Relaxed structures: I41/amd Mo2N(101) on P-4m2 CdZnTe2(100) [zincblende (110)]

3 cells of Mo2N(101) on 2 of CdZnTe2(100), with [1-3-1] along [011]; the film is strained by +0.0% and −1.4% in the plane and +1.5% along its normal. The learned potential PET-MAD placed the film on the substrate, for up to three pairs of terminations. DFT then relaxed up to 6 Å on each side of the interface, with the rest of the substrate held and the rest of the film rigid, and the same atoms of each slab alone.

The interface (10 Cd, 48 Mo, 24 N, 20 Te and 10 Zn atoms), relaxed in r2SCAN+rVV10:
112
Lattice="4.4305 6.3806 0 -4.4305 6.3806 0 0 0 50.4" pbc="T T F"
Te -2.219 4.465 7.48
Te 2.211 4.465 7.48
Cd -0.004 5.92 8.199
Cd -0.004 12.3 8.199
Te -0.003 1.747 9.845
Zn -2.218 3.23 9.785
Zn 2.213 3.23 9.785
Te -0.003 8.128 9.845
Cd 0 0 12.049
Te -2.215 4.653 12.049
Te 2.215 4.653 12.049
Cd 0 6.381 12.049
Te 0 1.727 14.264
Zn -2.215 3.19 14.264
Zn 2.215 3.19 14.264
Te 0 8.108 14.264
Cd 0 0 16.479
Te -2.215 4.653 16.479
Te 2.215 4.653 16.479
Cd 0 6.381 16.479
Te 0 1.727 18.694
Zn -2.215 3.19 18.694
Zn 2.215 3.19 18.694
Te 0 8.108 18.694
Cd 0 0 20.91
Te -2.215 4.653 20.91
Te 2.215 4.653 20.91
Cd 0 6.381 20.91
Te -0.005 1.752 23.081
Zn -2.206 9.531 23.052
Zn -2.235 3.241 23.217
Te 0.001 8.094 23.152
Te 2.231 4.711 25.142
Cd -4.344 6.281 25.17
Cd -0.122 6.317 25.3
Te -2.193 4.485 25.66
Te 0.37 1.926 27.207
Zn -1.906 9.886 27.484
Te 0.794 7.394 27.834
Zn -3.491 5.352 28.145
Mo -1.446 3.492 28.835
Mo -1.835 7.582 28.926
Mo 2.765 5.591 29.03
Mo -0.179 9.693 29.519
Mo -0.128 5.387 29.647
Mo -0.064 1.126 29.75
N 1.696 9.69 30.492
Mo 1.591 3.338 30.554
Mo -2.801 5.405 30.68
N 1.721 5.446 30.723
N -2.664 7.582 30.742
Mo 1.688 7.636 30.782
N -0.959 9.707 31.461
Mo -0.971 3.319 31.646
N -0.918 5.475 31.55
N 3.556 7.577 31.649
Mo 3.559 5.441 31.719
Mo -0.844 7.6 31.728
Mo 0.774 9.748 32.643
Mo 0.842 5.481 32.664
Mo -3.537 7.591 32.69
Mo -2.041 5.481 33.449
Mo -2.027 9.701 33.432
Mo 2.374 7.576 33.453
Mo -0.345 3.333 34.323
Mo -0.345 7.587 34.323
Mo -0.345 11.84 34.323
N -0.225 1.205 34.512
N -0.225 5.459 34.512
N -0.225 9.713 34.512
N 1.468 3.347 35.332
N -2.963 5.474 35.332
N 1.468 7.601 35.332
Mo 1.591 5.476 35.515
Mo -2.839 7.603 35.515
Mo 1.591 9.729 35.515
Mo -1.187 5.493 36.413
Mo 3.243 7.62 36.413
Mo -1.187 9.746 36.413
Mo 0.451 3.321 37.232
Mo 0.451 7.575 37.232
Mo 0.451 11.829 37.232
Mo 2.098 5.46 38.128
Mo -2.332 7.587 38.128
Mo 2.098 9.713 38.128
N 2.235 3.336 38.313
N -2.195 5.463 38.313
N 2.235 7.59 38.313
N -0.504 3.343 39.127
N -0.504 7.597 39.127
N -0.504 11.851 39.127
Mo -0.338 1.213 39.287
Mo -0.338 5.466 39.287
Mo -0.338 9.72 39.287
Mo 1.302 3.342 40.202
Mo -3.128 5.469 40.202
Mo 1.302 7.596 40.202
Mo -1.54 3.341 41.06
Mo 2.891 5.468 41.06
Mo -1.54 7.595 41.06
Mo 0.242 1.214 41.905
Mo 0.242 5.468 41.905
Mo 0.242 9.722 41.905
N 0.174 3.338 42.088
N 0.174 7.592 42.088
N 0.174 11.846 42.088
Mo 2.001 3.34 42.741
Mo -2.43 5.467 42.741
Mo 2.001 7.594 42.741
N 1.997 5.472 42.958
N -2.434 7.599 42.958
N 1.997 9.726 42.958

The strained slab of I41/amd Mo2N(101) alone (48 Mo and 24 N atoms), relaxed in r2SCAN+rVV10:
72
Lattice="4.4305 6.3806 0 -4.4305 6.3806 0 0 0 28" pbc="T T F"
Mo -0.58 3.24 6.995
Mo -0.58 7.493 6.995
Mo -0.58 11.747 6.995
Mo 0.37 1.117 7.961
Mo 0.37 5.371 7.961
Mo 0.37 9.625 7.961
N -2.077 3.241 8.224
N 2.353 5.368 8.224
N -2.077 7.495 8.224
Mo 1.913 3.241 8.693
Mo -2.518 5.368 8.693
Mo 1.913 7.494 8.693
N -0.706 1.116 9.64
N -0.706 5.37 9.64
N -0.706 9.623 9.64
Mo -0.637 3.242 9.745
Mo -0.637 7.496 9.745
Mo -0.637 11.75 9.745
Mo 1.083 5.369 10.721
Mo -3.348 7.495 10.721
Mo 1.083 9.622 10.721
Mo -1.83 5.365 11.483
Mo 2.6 7.492 11.483
Mo -1.83 9.618 11.483
Mo -0.113 3.239 12.362
Mo -0.113 7.492 12.362
Mo -0.113 11.746 12.362
N 0.007 1.111 12.551
N 0.007 5.365 12.551
N 0.007 9.619 12.551
N 1.7 3.252 13.371
N -2.731 5.379 13.371
N 1.699 7.506 13.371
Mo 1.823 5.381 13.554
Mo -2.607 7.508 13.554
Mo 1.823 9.635 13.554
Mo -0.955 5.399 14.452
Mo 3.475 7.525 14.452
Mo -0.955 9.652 14.452
Mo 0.683 3.227 15.271
Mo 0.683 7.481 15.271
Mo 0.683 11.735 15.271
Mo -2.1 3.239 16.167
Mo 2.33 5.365 16.167
Mo -2.1 7.492 16.167
N -1.963 5.369 16.352
N 2.467 7.496 16.352
N -1.963 9.623 16.352
N -0.272 3.249 17.166
N -0.272 7.503 17.166
N -0.272 11.757 17.166
Mo -0.106 1.119 17.326
Mo -0.106 5.372 17.326
Mo -0.106 9.626 17.326
Mo 1.534 3.248 18.24
Mo -2.897 5.375 18.24
Mo 1.534 7.502 18.24
Mo -1.308 3.247 19.099
Mo 3.123 5.374 19.099
Mo -1.308 7.501 19.099
Mo 0.474 1.12 19.944
Mo 0.474 5.374 19.944
Mo 0.474 9.627 19.944
N 0.406 3.244 20.127
N 0.406 7.498 20.127
N 0.406 11.752 20.127
Mo 2.232 3.246 20.78
Mo -2.198 5.373 20.78
Mo 2.232 7.5 20.78
N -2.202 3.251 20.997
N 2.229 5.378 20.997
N -2.202 7.505 20.997

The interface (10 Cd, 48 Mo, 24 N, 20 Te and 10 Zn atoms), relaxed in r2SCAN+rVV10:
112
Lattice="4.4305 6.3806 0 -4.4305 6.3806 0 0 0 50.4" pbc="T T F"
Te -0.002 1.645 7.151
Te -0.002 8.025 7.151
Zn -2.219 9.159 7.94
Zn 2.212 9.159 7.94
Cd 0.001 0.088 9.495
Cd 0.002 6.468 9.495
Te -2.216 4.718 9.664
Te 2.215 4.718 9.664
Te 0 1.727 11.82
Zn -2.215 3.19 11.82
Zn 2.215 3.19 11.82
Te 0 8.108 11.82
Cd 0 0 14.035
Te -2.215 4.653 14.035
Te 2.215 4.653 14.035
Cd 0 6.381 14.035
Te 0 1.727 16.25
Zn -2.215 3.19 16.25
Zn 2.215 3.19 16.25
Te 0 8.108 16.25
Cd 0 0 18.465
Te -2.215 4.653 18.465
Te 2.215 4.653 18.465
Cd 0 6.381 18.465
Te 0 1.727 20.681
Zn -2.215 3.19 20.681
Zn 2.215 3.19 20.681
Te 0 8.108 20.681
Te -2.208 4.771 22.824
Cd 4.331 6.323 22.817
Te 2.172 4.584 22.92
Cd 0.055 6.45 22.967
Te -0.094 1.726 24.952
Zn -2.178 3.352 25.019
Zn -2.115 9.351 25.014
Te 0.173 8.088 25.261
Te -2.331 5.174 27.339
Cd 3.769 6.922 27.425
Te 1.839 3.482 27.579
Cd 0.076 7.527 28.087
Mo -2.756 7.564 29.205
Mo 1.794 5.516 29.322
Mo 1.803 9.658 29.296
Mo -1.18 5.454 29.926
Mo 3.204 7.612 30.012
Mo -1.172 9.663 29.959
N 0.65 1.192 30.935
Mo 0.579 3.328 30.909
Mo 0.536 7.582 30.921
N 0.621 5.461 30.974
N 0.636 9.703 30.958
Mo 0.572 11.829 30.977
N -1.984 5.449 31.872
N 2.378 7.562 31.912
N -2.003 9.68 31.872
Mo -1.967 3.363 31.967
Mo 2.467 5.415 31.983
Mo -1.981 7.574 31.955
Mo -0.265 1.185 32.946
Mo -0.222 5.485 32.964
Mo -0.231 9.679 32.962
Mo 1.286 3.325 33.703
Mo -3.147 5.458 33.713
Mo 1.3 7.58 33.742
Mo -1.451 3.329 34.608
Mo 2.98 5.456 34.608
Mo -1.451 7.582 34.608
N -1.331 5.456 34.797
N 3.099 7.583 34.797
N -1.331 9.71 34.797
N 0.361 3.315 35.617
N 0.361 7.569 35.617
N 0.362 11.822 35.617
Mo 0.485 1.186 35.801
Mo 0.485 5.439 35.801
Mo 0.485 9.693 35.801
Mo 2.137 3.295 36.698
Mo -2.293 5.422 36.698
Mo 2.137 7.549 36.698
Mo -0.655 3.34 37.517
Mo 3.775 5.467 37.517
Mo -0.655 7.594 37.517
Mo 0.992 5.456 38.413
Mo -3.438 7.582 38.413
Mo 0.992 9.709 38.413
N 1.129 3.325 38.598
N -3.301 5.452 38.598
N 1.129 7.579 38.598
N -1.61 3.318 39.412
N 2.82 5.445 39.412
N -1.61 7.572 39.412
Mo -1.444 5.449 39.572
Mo 2.987 7.576 39.572
Mo -1.444 9.703 39.572
Mo 0.196 3.319 40.487
Mo 0.196 7.573 40.487
Mo 0.196 11.826 40.487
Mo 1.785 5.447 41.345
Mo -2.646 7.574 41.345
Mo 1.785 9.7 41.345
Mo -0.864 5.447 42.19
Mo 3.566 7.574 42.19
Mo -0.864 9.701 42.19
N -0.932 3.323 42.373
N 3.499 5.45 42.373
N -0.932 7.577 42.373
Mo 0.894 3.321 43.026
Mo -3.536 5.448 43.026
Mo 0.894 7.575 43.026
N 0.89 5.443 43.243
N -3.54 7.57 43.243
N 0.891 9.697 43.243

The interface (10 Cd, 48 Mo, 24 N, 20 Te and 10 Zn atoms), relaxed in r2SCAN+rVV10:
112
Lattice="4.4305 6.3806 0 -4.4305 6.3806 0 0 0 50.4" pbc="T T F"
Te -0.002 1.645 7.072
Te -0.002 8.025 7.072
Zn -2.219 9.159 7.861
Zn 2.212 9.159 7.861
Cd 0.001 0.088 9.416
Cd 0.002 6.468 9.416
Te -2.216 4.718 9.586
Te 2.215 4.718 9.586
Te 0 1.727 11.741
Zn -2.215 3.19 11.741
Zn 2.215 3.19 11.741
Te 0 8.108 11.741
Cd 0 0 13.956
Te -2.215 4.653 13.956
Te 2.215 4.653 13.956
Cd 0 6.381 13.956
Te 0 1.727 16.172
Zn -2.215 3.19 16.172
Zn 2.215 3.19 16.172
Te 0 8.108 16.172
Cd 0 0 18.387
Te -2.215 4.653 18.387
Te 2.215 4.653 18.387
Cd 0 6.381 18.387
Te 0 1.727 20.602
Zn -2.215 3.19 20.602
Zn 2.215 3.19 20.602
Te 0 8.108 20.602
Te -2.196 4.777 22.732
Cd 4.353 6.34 22.758
Te 2.208 4.564 22.884
Cd 0.102 6.424 22.866
Te -0.131 1.788 24.873
Zn -2.305 3.362 24.915
Te 0.036 8.076 25.147
Zn -2.245 9.429 25.124
Cd 4.03 6.22 26.854
Te -2.481 4.749 27.282
Te 1.93 4.356 27.385
Cd 1.662 7.892 27.472
N -0.312 7.865 29.136
Mo -0.421 5.669 29.248
N -0.389 3.543 29.269
Mo -0.312 10.033 29.272
N -0.325 12.186 29.267
Mo -0.555 1.5 29.373
Mo 1.426 3.626 30.186
Mo -2.991 5.73 30.235
Mo 1.435 7.849 30.259
Mo -1.468 7.867 30.827
Mo -1.52 3.636 30.972
Mo 2.941 5.671 30.961
Mo 0.185 5.732 31.802
Mo 0.199 9.973 31.829
Mo 0.2 1.48 31.908
N 0.3 3.608 31.988
N 0.252 7.852 32.014
N 0.309 12.104 32.011
N -2.452 3.615 32.925
N 1.97 5.727 32.898
N -2.402 7.862 32.902
Mo 2.124 3.594 33.017
Mo -2.294 5.743 33.031
Mo 2.109 7.858 33.039
Mo -0.635 3.593 33.947
Mo 3.783 5.754 33.939
Mo -0.615 7.866 33.953
Mo 1.01 1.471 34.76
Mo 1.01 5.725 34.76
Mo 1.01 9.978 34.76
Mo -1.774 5.736 35.656
Mo 2.657 7.863 35.656
Mo -1.774 9.99 35.656
N -1.654 3.609 35.844
N 2.776 5.736 35.844
N -1.654 7.862 35.844
N 0.039 1.496 36.664
N 0.039 5.75 36.664
N 0.039 10.004 36.664
Mo 0.162 3.625 36.848
Mo 0.163 7.879 36.848
Mo 0.162 12.133 36.848
Mo 1.815 5.769 37.745
Mo -2.616 7.896 37.745
Mo 1.815 10.023 37.745
Mo -0.799 1.493 38.592
Mo -0.799 5.747 38.592
Mo -0.799 10.001 38.592
Mo 0.839 3.628 39.429
Mo -3.592 5.755 39.429
Mo 0.839 7.881 39.429
N 0.972 1.503 39.674
N 0.972 5.756 39.674
N 0.972 10.01 39.674
N -1.786 5.759 40.525
N 2.645 7.886 40.525
N -1.786 10.013 40.525
Mo -1.647 3.63 40.74
Mo 2.783 5.757 40.74
Mo -1.647 7.883 40.74
Mo 0.067 1.508 41.626
Mo 0.067 5.761 41.626
Mo 0.067 10.015 41.626
Mo 1.591 3.632 42.311
Mo -2.84 5.759 42.311
Mo 1.591 7.886 42.311
Mo -0.982 3.631 43.146
Mo 3.448 5.758 43.146
Mo -0.982 7.885 43.146
N -1.181 5.761 43.383
N 3.25 7.888 43.383
N -1.181 10.015 43.383

The strained slab of I41/amd Mo2N(101) alone (48 Mo and 24 N atoms), relaxed in r2SCAN+rVV10:
72
Lattice="4.4305 6.3806 0 -4.4305 6.3806 0 0 0 28" pbc="T T F"
N -0.177 3.663 6.92
N -0.176 7.916 6.92
N -0.176 12.17 6.92
Mo -0.336 1.536 7.099
Mo -0.336 5.789 7.099
Mo -0.334 10.043 7.099
Mo 1.531 3.663 7.98
Mo -2.899 5.79 7.98
Mo 1.531 7.917 7.98
Mo -1.427 3.662 8.62
Mo 3.004 5.788 8.62
Mo -1.426 7.916 8.62
Mo 0.272 1.535 9.527
Mo 0.271 5.789 9.528
Mo 0.272 10.043 9.527
N 0.366 3.662 9.731
N 0.366 7.916 9.731
N 0.366 12.169 9.731
N -2.341 3.666 10.614
N 2.089 5.793 10.614
N -2.341 7.92 10.614
Mo 2.211 3.665 10.771
Mo -2.219 5.792 10.771
Mo 2.211 7.919 10.771
Mo -0.544 3.669 11.684
Mo 3.887 5.796 11.684
Mo -0.544 7.922 11.684
Mo 1.135 5.782 12.502
Mo -3.296 7.909 12.502
Mo 1.135 10.036 12.502
Mo -1.648 5.793 13.398
Mo 2.782 7.92 13.398
Mo -1.648 10.047 13.398
N -1.529 3.666 13.587
N 2.902 5.793 13.587
N -1.529 7.92 13.587
N 0.164 1.554 14.407
N 0.164 5.808 14.407
N 0.164 10.061 14.407
Mo 0.288 3.683 14.591
Mo 0.288 7.936 14.591
Mo 0.288 12.19 14.591
Mo -2.491 3.7 15.488
Mo 1.94 5.827 15.488
Mo -2.491 7.953 15.488
Mo -0.674 1.551 16.335
Mo -0.674 5.805 16.335
Mo -0.674 10.058 16.335
Mo 0.964 3.685 17.172
Mo -3.466 5.812 17.172
Mo 0.964 7.939 17.172
N 1.097 5.814 17.416
N -3.333 7.941 17.416
N 1.097 10.068 17.416
N -1.661 5.816 18.267
N 2.77 7.943 18.267
N -1.661 10.07 18.267
Mo -1.522 3.687 18.483
Mo 2.909 5.814 18.483
Mo -1.522 7.941 18.483
Mo 0.193 1.565 19.369
Mo 0.193 5.819 19.369
Mo 0.193 10.072 19.369
Mo 1.716 3.69 20.054
Mo -2.715 5.817 20.054
Mo 1.716 7.944 20.054
Mo -0.857 3.689 20.889
Mo 3.573 5.816 20.889
Mo -0.857 7.942 20.889
N -1.056 1.565 21.126
N -1.056 5.819 21.126
N -1.055 10.072 21.126
